Relaxed surfaces of SSc5Se4 (R-3m)

Miller indices refer to the conventional cell with roughly a = 3.8 Å, c = 46.8 Å. A slab's termination, or an adsorbate's site, needn't be the most stable one. Unless it was free, the lattice is the bulk crystal's, which may come from another functional.

A (1 0 -1 10) slab (3 S, 15 Sc and 12 Se atoms), relaxed in RPBE:
30
Lattice="3.8664 0 0 0 19.4335 0 0 0 20.6533" pbc="T T F"
Se 1.933 1.961 7.311
Se 1.933 5.907 7.347
Se 1.933 17.452 7.342
Se 1.933 9.856 7.383
S 1.933 13.67 7.546
Sc 0 0.009 7.739
Sc 0 3.916 7.762
Sc 0 7.889 7.796
Sc 0 11.859 7.819
Sc 0 15.465 7.884
Sc 1.933 1.957 10.286
Se 0 3.906 10.312
Sc 1.933 5.871 10.327
Se 0 7.835 10.341
Sc 1.933 13.821 10.329
S 0 15.587 10.327
Sc 1.933 17.353 10.325
Se 0 19.396 10.283
Sc 1.933 9.784 10.367
Se 0 11.779 10.371
Sc 0 15.709 12.769
Sc 0 19.316 12.834
Sc 0 3.852 12.858
Sc 0 7.825 12.892
Sc 0 11.732 12.915
S 1.933 17.505 13.108
Se 1.933 1.885 13.27
Se 1.933 5.834 13.307
Se 1.933 9.78 13.343
Se 1.933 13.723 13.311

A (1 0 -1 10) slab with N added as an adsorbate (1 N, 6 S, 30 Sc and 24 Se atoms), relaxed in RPBE with the first 38 atoms held:
61
Lattice="7.7327 0 0 0 19.4335 0 0 0 20.6533" pbc="T T F"
Se 1.933 1.961 6.061
Se 5.8 1.961 6.061
Se 1.933 5.907 6.097
Se 5.8 5.907 6.097
Se 1.933 9.856 6.133
Se 5.8 9.856 6.133
Se 1.933 17.452 6.092
Se 5.8 17.452 6.092
S 1.933 13.67 6.296
S 5.8 13.67 6.296
Sc 0 0.009 6.489
Sc 3.866 0.009 6.489
Sc 0 3.916 6.512
Sc 3.866 3.916 6.512
Sc 0 7.889 6.546
Sc 3.866 7.889 6.546
Sc 0 11.859 6.569
Sc 3.866 11.859 6.569
Sc 0 15.465 6.634
Sc 3.866 15.465 6.634
Sc 1.933 1.957 9.036
Sc 5.8 1.957 9.036
Se 0 19.396 9.033
Se 3.866 19.396 9.033
Se 0 3.906 9.062
Se 3.866 3.906 9.062
Sc 1.933 5.871 9.077
Sc 5.8 5.871 9.077
Se 0 7.835 9.091
Se 3.866 7.835 9.091
Sc 1.933 9.784 9.117
Sc 5.8 9.784 9.117
Se 0 11.779 9.121
Se 3.866 11.779 9.121
Sc 1.933 13.821 9.079
Sc 5.8 13.821 9.079
S 0 15.587 9.077
S 3.866 15.587 9.077
Sc 1.933 17.337 9.048
Sc 5.8 17.336 9.063
Sc 3.936 15.736 11.525
Sc 7.664 15.736 11.525
Sc 0.017 3.809 11.61
Sc 3.849 3.809 11.61
Sc 3.948 7.74 11.644
Sc 7.651 7.74 11.644
Sc 0.012 19.335 11.582
Sc 3.855 19.335 11.582
Se 1.933 9.627 11.829
Se 1.933 13.84 11.795
S 1.933 17.508 11.82
S 5.8 17.56 11.842
Se 1.933 1.869 12.04
Se 5.8 1.874 12.025
Se 1.933 5.807 12.036
Se 5.8 5.741 12.072
Se 5.8 13.743 12.112
Se 5.8 9.747 12.153
Sc 0.434 11.753 12.861
Sc 3.432 11.753 12.861
N 1.933 11.752 14.001

A (1 0 -1 10) slab with N added as an adsorbate (1 N, 6 S, 30 Sc and 24 Se atoms), relaxed in RPBE with the first 38 atoms held:
61
Lattice="7.7327 0 0 0 19.4335 0 0 0 20.6533" pbc="T T F"
Se 1.933 1.961 6.061
Se 5.8 1.961 6.061
Se 1.933 5.907 6.097
Se 5.8 5.907 6.097
Se 1.933 9.856 6.133
Se 5.8 9.856 6.133
Se 1.933 17.452 6.092
Se 5.8 17.452 6.092
S 1.933 13.67 6.296
S 5.8 13.67 6.296
Sc 0 0.009 6.489
Sc 3.866 0.009 6.489
Sc 0 3.916 6.512
Sc 3.866 3.916 6.512
Sc 0 7.889 6.546
Sc 3.866 7.889 6.546
Sc 0 11.859 6.569
Sc 3.866 11.859 6.569
Sc 0 15.465 6.634
Sc 3.866 15.465 6.634
Sc 1.933 1.957 9.036
Sc 5.8 1.957 9.036
Se 0 19.396 9.033
Se 3.866 19.396 9.033
Se 0 3.906 9.062
Se 3.866 3.906 9.062
Sc 1.933 5.871 9.077
Sc 5.8 5.871 9.077
Se 0 7.835 9.091
Se 3.866 7.835 9.091
Sc 1.933 9.784 9.117
Sc 5.8 9.784 9.117
Se 0 11.779 9.121
Se 3.866 11.779 9.121
Sc 1.933 13.821 9.079
Sc 5.8 13.821 9.079
S 0 15.587 9.077
S 3.866 15.587 9.077
Sc 5.797 17.343 9.03
Sc 1.961 17.348 9.104
Sc 3.879 15.614 11.502
Sc 3.86 3.846 11.608
Sc 0.003 3.902 11.609
Sc 0 7.828 11.644
Sc 3.869 7.823 11.643
Sc 0.015 15.848 11.649
Sc 3.879 19.406 11.566
Sc 0.005 11.686 11.666
Sc 3.863 11.733 11.667
S 5.64 17.505 11.719
Sc 0.019 19.104 11.717
S 2.166 17.506 11.753
Se 1.904 1.891 12.003
Se 5.839 1.896 11.997
Se 5.835 13.704 12.046
Se 1.94 5.841 12.06
Se 5.793 5.838 12.058
Se 1.942 9.769 12.096
Se 5.794 9.773 12.094
Se 1.915 13.706 12.05
N 0.674 17.469 12.737

A (1 0 -1 10) slab (6 S, 30 Sc and 24 Se atoms), relaxed in RPBE with the first 38 atoms held:
60
Lattice="7.7327 0 0 0 19.4335 0 0 0 20.6533" pbc="T T F"
Se 1.933 1.961 6.061
Se 5.8 1.961 6.061
Se 1.933 5.907 6.097
Se 5.8 5.907 6.097
Se 1.933 9.856 6.133
Se 5.8 9.856 6.133
Se 1.933 17.452 6.092
Se 5.8 17.452 6.092
S 1.933 13.67 6.296
S 5.8 13.67 6.296
Sc 0 0.009 6.489
Sc 3.866 0.009 6.489
Sc 0 3.916 6.512
Sc 3.866 3.916 6.512
Sc 0 7.889 6.546
Sc 3.866 7.889 6.546
Sc 0 11.859 6.569
Sc 3.866 11.859 6.569
Sc 0 15.465 6.634
Sc 3.866 15.465 6.634
Sc 1.933 1.957 9.036
Sc 5.8 1.957 9.036
Se 0 19.396 9.033
Se 3.866 19.396 9.033
Se 0 3.906 9.062
Se 3.866 3.906 9.062
Sc 1.933 5.871 9.077
Sc 5.8 5.871 9.077
Se 0 7.835 9.091
Se 3.866 7.835 9.091
Sc 1.933 9.784 9.117
Sc 5.8 9.784 9.117
Se 0 11.779 9.121
Se 3.866 11.779 9.121
Sc 1.933 13.821 9.079
Sc 5.8 13.821 9.079
S 0 15.587 9.077
S 3.866 15.587 9.077
Sc 1.933 17.349 9.075
Sc 5.8 17.352 9.077
Sc 3.874 15.711 11.518
Sc 7.725 15.711 11.518
Sc 0.003 3.848 11.606
Sc 3.864 3.848 11.606
Sc 3.872 7.822 11.64
Sc 7.728 7.822 11.64
Sc 0 19.312 11.581
Sc 3.866 19.312 11.581
Sc 0.004 11.727 11.665
Sc 3.862 11.727 11.665
S 1.933 17.504 11.851
S 5.8 17.505 11.854
Se 1.933 1.881 12.022
Se 5.8 1.883 12.019
Se 1.933 5.832 12.055
Se 5.8 5.83 12.058
Se 1.933 9.772 12.093
Se 5.8 9.775 12.092
Se 1.933 13.721 12.069
Se 5.8 13.722 12.064
